Relaxed structures: CuAu(101) on SrMoO4(001) (scheelite structure)

The metal film is strained to fit the substrate, and the learned potential PET-MAD placed it. DFT then relaxed the substrate's upper half and the film's two nearest planes, with the rest of the film rigid.

The interface (28 Au, 28 Cu, 12 Mo, 48 O and 12 Sr atoms), relaxed in r2SCAN+rVV10:
128
Lattice="5.3847 0 0 0 16.154 0 0 0 31.1234" pbc="T T F"
O 4.562 1.513 5.5
O 0.825 3.875 5.501
O 4.562 6.898 5.5
O 0.825 9.26 5.501
O 4.562 12.282 5.5
O 0.825 14.645 5.501
Sr 2.694 0 6.461
Mo 0.002 2.693 6.497
Sr 2.694 5.385 6.461
Mo 0.002 8.078 6.497
Sr 2.694 10.77 6.461
Mo 0.002 13.463 6.497
O 1.297 1.846 7.415
O 4.092 3.539 7.417
O 1.297 7.231 7.415
O 4.092 8.924 7.417
O 1.297 12.615 7.415
O 4.092 14.309 7.417
O 4.119 0.786 8.418
O 1.269 4.599 8.419
O 4.119 6.171 8.418
O 1.269 9.984 8.419
O 4.119 11.555 8.418
O 1.269 15.368 8.419
Mo 0.001 0 9.388
Sr 2.693 2.692 9.389
Mo 0.001 5.384 9.388
Sr 2.693 8.077 9.389
Mo 0.001 10.769 9.388
Sr 2.693 13.461 9.389
O 0.755 1.272 10.367
O 4.629 4.112 10.367
O 0.755 6.657 10.367
O 4.629 9.497 10.367
O 0.755 12.041 10.367
O 4.629 14.882 10.367
O 1.933 4.116 11.424
O 3.454 6.623 11.39
O 1.926 9.527 11.381
O 3.453 12.035 11.411
O 3.438 1.242 11.466
O 1.941 14.912 11.46
Sr -0.001 8.074 12.338
Sr 5.381 2.68 12.393
Mo 2.704 5.377 12.4
Mo 2.679 10.775 12.387
Sr 5.38 13.474 12.385
Mo 2.686 0 12.478
O 1.415 0.802 13.441
O 3.954 4.57 13.375
O 1.44 6.167 13.37
O 3.943 9.984 13.356
O 1.432 11.585 13.363
O 3.95 15.346 13.444
O 4.012 7.235 14.271
O 1.37 8.917 14.266
O 3.958 1.812 14.365
O 1.355 3.495 14.411
O 4.026 12.662 14.399
O 1.405 14.333 14.354
Mo 2.693 8.082 15.15
Mo 2.681 2.667 15.283
Mo 2.687 13.478 15.265
Sr 0.006 5.421 15.381
Sr 5.377 10.739 15.36
Sr 5.374 16.145 15.458
O 3.516 3.88 16.222
O 1.939 6.891 16.19
O 3.454 9.29 16.163
O 1.865 12.256 16.198
O 1.921 1.496 16.4
O 3.425 14.649 16.397
Cu 1.86 1.195 18.471
Cu 3.44 14.959 18.466
Au 4.569 1.14 18.81
Cu 0.338 3.474 18.822
Au 1.485 5.761 18.81
Cu 4.213 5.784 18.848
Cu 2.659 8.084 18.814
Au 5.344 8.079 18.764
Cu 1.11 10.378 18.839
Au 3.816 10.394 18.812
Cu 4.979 12.683 18.814
Au 0.723 15.005 18.793
Au 3.047 3.471 18.922
Au 2.246 12.679 18.912
Au 2.59 16.105 20.861
Au 1.059 2.223 21.023
Au 4.077 13.815 21.021
Cu 3.769 2.224 21.124
Au 4.845 4.539 21.106
Cu 2.154 4.568 21.111
Cu 0.614 6.868 21.082
Au 3.294 6.859 21.078
Au 1.777 9.166 21.08
Cu 4.49 9.166 21.083
Au 0.243 11.491 21.1
Cu 2.967 11.473 21.113
Cu 1.402 13.828 21.119
Cu 5.296 16.096 21.123
Cu 1.411 0.845 23.324
Au 4.103 0.846 23.324
Au 2.565 3.153 23.324
Cu 5.257 3.153 23.324
Au 1.026 5.461 23.324
Cu 3.719 5.461 23.324
Cu 2.18 7.769 23.324
Au 4.872 7.769 23.324
Cu 0.642 10.076 23.324
Au 3.334 10.076 23.324
Au 1.796 12.384 23.324
Cu 4.488 12.384 23.324
Au 0.257 14.692 23.324
Cu 2.949 14.692 23.324
Au 0.232 1.753 25.54
Cu 2.924 1.753 25.54
Cu 1.386 4.061 25.54
Au 4.078 4.061 25.54
Au 2.54 6.369 25.54
Cu 5.232 6.369 25.54
Au 1.001 8.677 25.54
Cu 3.693 8.677 25.54
Cu 2.155 10.984 25.54
Au 4.847 10.984 25.54
Cu 0.616 13.292 25.54
Au 3.309 13.292 25.54
Au 1.77 15.6 25.54
Cu 4.463 15.6 25.54

The strained film alone (28 Au and 28 Cu atoms), relaxed in r2SCAN+rVV10:
56
Lattice="5.3847 0 0 0 16.154 0 0 0 31.1234" pbc="T T F"
Cu 1.986 1.209 18.848
Au 4.651 1.211 18.78
Cu 0.452 3.521 18.834
Au 3.115 3.517 18.772
Au 1.583 5.829 18.773
Cu 4.296 5.832 18.831
Au 0.047 8.136 18.775
Cu 2.763 8.14 18.83
Cu 1.227 10.446 18.826
Au 3.893 10.443 18.771
Au 2.349 12.75 18.766
Cu 5.062 12.757 18.831
Au 0.803 15.055 18.767
Cu 3.519 15.065 18.848
Cu 2.851 11.417 21.049
Cu 1.316 13.726 21.049
Au 0.93 2.189 21.101
Cu 3.624 2.193 21.055
Cu 2.089 4.495 21.05
Au 4.779 4.497 21.091
Cu 0.547 6.804 21.052
Au 3.237 6.801 21.092
Au 1.696 9.109 21.091
Cu 4.391 9.111 21.051
Au 0.16 11.416 21.089
Au 4.008 13.723 21.102
Au 2.475 16.035 21.1
Cu 5.167 16.033 21.051
Cu 1.411 0.845 23.324
Au 4.103 0.846 23.324
Au 2.565 3.153 23.324
Cu 5.257 3.153 23.324
Au 1.026 5.461 23.324
Cu 3.719 5.461 23.324
Cu 2.18 7.769 23.324
Au 4.872 7.769 23.324
Cu 0.642 10.076 23.324
Au 3.334 10.076 23.324
Au 1.796 12.384 23.324
Cu 4.488 12.384 23.324
Au 0.257 14.692 23.324
Cu 2.949 14.692 23.324
Au 0.232 1.753 25.54
Cu 2.924 1.753 25.54
Cu 1.386 4.061 25.54
Au 4.078 4.061 25.54
Au 2.54 6.369 25.54
Cu 5.232 6.369 25.54
Au 1.001 8.677 25.54
Cu 3.693 8.677 25.54
Cu 2.155 10.984 25.54
Au 4.847 10.984 25.54
Cu 0.616 13.292 25.54
Au 3.309 13.292 25.54
Au 1.77 15.6 25.54
Cu 4.463 15.6 25.54

The substrate's slab alone (12 Mo, 48 O and 12 Sr atoms), relaxed in r2SCAN+rVV10:
72
Lattice="5.3847 0 0 0 16.154 0 0 0 31.1234" pbc="T T F"
O 4.562 1.513 5.5
O 0.825 3.875 5.501
O 4.562 6.898 5.5
O 0.825 9.26 5.501
O 4.562 12.282 5.5
O 0.825 14.645 5.501
Sr 2.694 0 6.461
Mo 0.002 2.693 6.497
Sr 2.694 5.385 6.461
Mo 0.002 8.078 6.497
Sr 2.694 10.77 6.461
Mo 0.002 13.463 6.497
O 1.297 1.846 7.415
O 4.092 3.539 7.417
O 1.297 7.231 7.415
O 4.092 8.924 7.417
O 1.297 12.615 7.415
O 4.092 14.309 7.417
O 4.119 0.786 8.418
O 1.269 4.599 8.419
O 4.119 6.171 8.418
O 1.269 9.984 8.419
O 4.119 11.555 8.418
O 1.269 15.368 8.419
Mo 0.001 0 9.388
Sr 2.693 2.692 9.389
Mo 0.001 5.384 9.388
Sr 2.693 8.077 9.389
Mo 0.001 10.769 9.388
Sr 2.693 13.461 9.389
O 0.755 1.272 10.367
O 4.629 4.112 10.367
O 0.755 6.657 10.367
O 4.629 9.497 10.367
O 0.755 12.041 10.367
O 4.629 14.882 10.367
O 3.453 1.25 11.398
O 1.932 4.134 11.397
O 3.453 6.635 11.398
O 1.932 9.519 11.397
O 3.453 12.02 11.398
O 1.932 14.904 11.397
Mo 2.693 -0.001 12.394
Sr 0 2.692 12.368
Mo 2.693 5.384 12.394
Sr 0 8.077 12.368
Mo 2.693 10.769 12.394
Sr 0 13.461 12.368
O 1.425 0.8 13.353
O 3.962 4.584 13.352
O 1.425 6.184 13.353
O 3.962 9.969 13.352
O 1.425 11.569 13.353
O 3.962 15.353 13.352
O 3.984 1.836 14.338
O 1.403 3.548 14.336
O 3.984 7.221 14.338
O 1.403 8.933 14.336
O 3.984 12.605 14.338
O 1.403 14.317 14.336
Sr 0.001 0 15.301
Mo 2.693 2.693 15.255
Sr 0.001 5.384 15.301
Mo 2.693 8.077 15.255
Sr 0.001 10.769 15.301
Mo 2.693 13.462 15.255
O 1.863 1.52 16.255
O 3.521 3.867 16.255
O 1.863 6.905 16.255
O 3.521 9.252 16.255
O 1.863 12.289 16.255
O 3.521 14.636 16.255

The strained film alone (28 Au and 28 Cu atoms), relaxed in r2SCAN+rVV10:
56
Lattice="5.3847 0 0 0 16.154 0 0 0 31.1234" pbc="T T F"
Au 3.96 1.271 18.398
Au 2.422 3.578 18.398
Au 0.883 5.886 18.398
Au 4.729 8.194 18.398
Au 3.191 10.502 18.398
Au 1.652 12.809 18.398
Au 0.114 15.117 18.398
Cu 1.29 1.275 18.479
Cu 5.136 3.583 18.479
Cu 3.598 5.891 18.479
Cu 2.06 8.198 18.479
Cu 0.521 10.506 18.479
Cu 4.367 12.814 18.479
Cu 2.829 15.122 18.479
Au 0.216 2.232 20.735
Cu 2.907 2.232 20.674
Cu 1.368 4.54 20.674
Au 4.062 4.54 20.735
Au 2.523 6.847 20.735
Cu 5.214 6.848 20.674
Au 0.985 9.155 20.735
Cu 3.676 9.155 20.674
Cu 2.137 11.463 20.674
Au 4.831 11.463 20.735
Cu 0.599 13.771 20.674
Au 3.293 13.771 20.735
Au 1.754 16.078 20.735
Cu 4.445 16.078 20.674
Cu 0.776 0.946 22.962
Au 3.468 0.946 22.962
Au 1.93 3.254 22.962
Cu 4.622 3.254 22.962
Au 0.392 5.561 22.962
Cu 3.084 5.561 22.962
Cu 1.545 7.869 22.962
Au 4.238 7.869 22.962
Cu 0.007 10.177 22.962
Au 2.699 10.177 22.962
Au 1.161 12.485 22.962
Cu 3.853 12.484 22.962
Cu 2.315 14.792 22.962
Au 5.007 14.792 22.962
Cu 2.289 1.854 25.178
Au 4.982 1.854 25.178
Cu 0.751 4.162 25.178
Au 3.443 4.162 25.178
Au 1.905 6.469 25.178
Cu 4.597 6.469 25.178
Au 0.366 8.777 25.178
Cu 3.059 8.777 25.178
Cu 1.52 11.085 25.178
Au 4.213 11.085 25.178
Au 2.674 13.392 25.178
Cu 5.366 13.392 25.178
Au 1.136 15.7 25.178
Cu 3.828 15.7 25.178
